Relaxed surfaces of Na4AgF5 (Immm)

Miller indices refer to the conventional cell with roughly a = 3.4 Å, b = 4.8 Å, c = 17.0 Å. A slab's termination, or an adsorbate's site, needn't be the most stable one. Unless it was free, the lattice is the bulk crystal's, which may come from another functional.

A (010) slab (5 Ag, 25 F and 20 Na atoms), relaxed in r2SCAN:
50
Lattice="3.2659 0 0 0 16.7457 0 0 0 24.1708" pbc="T T F"
Ag 0 0 7.271
F 1.633 8.373 7.344
F 1.633 1.804 7.423
F 1.633 14.942 7.423
Na 0 3.414 7.47
F 1.633 5.046 7.464
Na 0 6.68 7.48
Na 0 10.066 7.48
F 1.633 11.7 7.464
Na 0 13.332 7.47
F 0 0 9.721
Na 1.633 1.677 9.749
Ag 1.633 8.373 9.712
Na 1.633 15.069 9.749
F 0 3.315 9.757
Na 1.633 4.945 9.775
F 0 6.509 9.774
F 0 10.237 9.774
Na 1.633 11.801 9.775
F 0 13.43 9.757
Ag 0 0 12.085
F 1.633 1.858 12.085
Na 0 3.408 12.085
F 1.633 5.037 12.085
Na 0 6.671 12.085
F 1.633 8.373 12.085
Na 0 10.075 12.085
F 1.633 11.709 12.085
Na 0 13.338 12.085
F 1.633 14.888 12.085
Na 1.633 1.677 14.422
F 0 3.315 14.414
Na 1.633 4.945 14.396
F 0 6.509 14.397
F 0 10.237 14.397
Na 1.633 11.801 14.396
F 0 13.43 14.414
Na 1.633 15.069 14.422
F 0 0 14.45
Ag 1.633 8.373 14.459
F 1.633 1.804 16.748
Na 0 3.414 16.7
F 1.633 5.046 16.706
Na 0 6.68 16.69
Na 0 10.066 16.69
F 1.633 11.7 16.706
Na 0 13.332 16.7
F 1.633 14.942 16.748
F 1.633 8.373 16.827
Ag 0 0 16.9

A (105) slab (5 Ag, 25 F and 20 Na atoms), relaxed in r2SCAN:
50
Lattice="4.6754 0 0 -2.3377 11.6947 0 0 0 24.4437" pbc="T T F"
F 2.338 0.149 7.339
Na 0 0.22 7.521
F 0 7.265 7.548
Na 0 9.571 7.503
F 0 2.579 7.628
Ag 2.338 2.564 7.571
Na 0 4.956 7.588
F 2.338 5.012 7.597
Na 2.338 7.307 7.599
F 2.338 9.613 7.564
F 0 9.544 9.746
Na 0 7.281 9.838
F 0 0.296 9.882
Ag 2.338 0.325 9.851
Na 0 2.671 9.938
F 0 4.976 9.86
Na 2.338 5.026 9.899
F 2.338 7.329 9.889
Na 2.338 9.633 9.856
F 2.338 2.782 10.049
F 0 7.238 12.096
Na 0 0.382 12.248
F 0 2.676 12.227
Na 0 4.981 12.155
F 2.338 5.047 12.217
Na 2.338 7.341 12.195
Ag 0 9.709 12.222
F 2.338 9.709 12.222
F 2.338 0.486 12.347
Na 2.338 2.743 12.288
F 0 4.942 14.395
Na 0 2.698 14.545
Na 2.338 5.052 14.506
F 0 0.394 14.555
Na 2.338 0.442 14.606
F 2.338 2.748 14.584
Ag 0 7.399 14.593
F 2.338 7.427 14.561
Na 2.338 9.786 14.588
F 0 9.874 14.698
Na 0 0.416 16.845
F 0 2.711 16.847
F 2.338 5.145 16.815
F 2.338 0.458 16.896
Na 2.338 2.768 16.855
Ag 0 5.159 16.872
Na 2.338 7.504 16.923
Na 0 9.847 16.941
F 2.338 9.805 16.88
F 0 7.575 17.105

A (103) slab (8 Ag, 40 F and 32 Na atoms), relaxed in r2SCAN:
80
Lattice="4.6754 0 0 0 19.4014 0 0 0 26.0953" pbc="T T F"
Ag 0 19.176 7.523
F 2.338 19.17 7.535
F 2.338 7.201 7.835
F 0 16.83 7.784
Na 0 7.23 7.966
Na 2.338 16.965 7.972
Na 2.338 5.099 8.549
Na 0 14.757 8.542
F 0 5.14 8.6
F 2.338 14.824 8.602
F 0 12.61 9.149
F 2.338 2.946 9.158
Na 0 3.009 9.191
Na 2.338 12.669 9.189
Na 2.338 0.723 9.62
F 0 0.846 9.694
Na 0 10.447 9.733
F 2.338 10.52 9.713
F 0 8.119 10.11
Ag 2.338 8.101 10.095
F 2.338 17.722 10.232
Ag 0 17.756 10.165
F 2.338 5.653 10.725
F 0 15.343 10.709
Na 0 5.774 10.798
Na 2.338 15.442 10.806
F 0 3.548 11.41
Na 2.338 3.477 11.366
Na 0 13.18 11.376
F 2.338 13.237 11.412
F 2.338 1.233 11.897
Na 0 1.314 11.941
F 0 10.943 11.926
Na 2.338 11 11.938
Na 0 8.707 12.45
F 2.338 8.825 12.518
Na 2.338 18.407 12.466
F 0 18.542 12.515
F 0 6.417 13.034
Ag 2.338 6.4 13.046
Ag 0 16.105 13.049
F 2.338 16.088 13.061
F 2.338 3.963 13.581
Na 0 4.098 13.63
F 0 13.68 13.577
Na 2.338 13.798 13.645
Na 2.338 1.79 14.155
F 0 1.871 14.198
Na 0 11.505 14.157
F 2.338 11.562 14.169
F 0 9.268 14.683
Na 2.338 9.325 14.719
Na 0 19.028 14.729
F 2.338 18.957 14.685
Na 0 7.063 15.29
Na 2.338 16.731 15.297
F 2.338 7.162 15.387
F 0 16.852 15.37
Ag 2.338 4.749 15.93
F 0 4.783 15.863
Ag 0 14.404 16
F 2.338 14.386 15.985
F 2.338 2.258 16.401
F 0 11.985 16.382
Na 2.338 12.058 16.363
Na 0 2.381 16.476
Na 2.338 0.095 16.904
F 0 0.157 16.937
Na 0 9.836 16.907
F 2.338 9.895 16.947
F 0 7.681 17.493
Na 0 17.406 17.546
F 2.338 17.365 17.495
Na 2.338 7.748 17.554
Na 0 5.54 18.123
Na 2.338 15.275 18.129
F 2.338 5.675 18.311
F 0 15.304 18.26
F 0 3.335 18.56
Ag 2.338 3.33 18.573
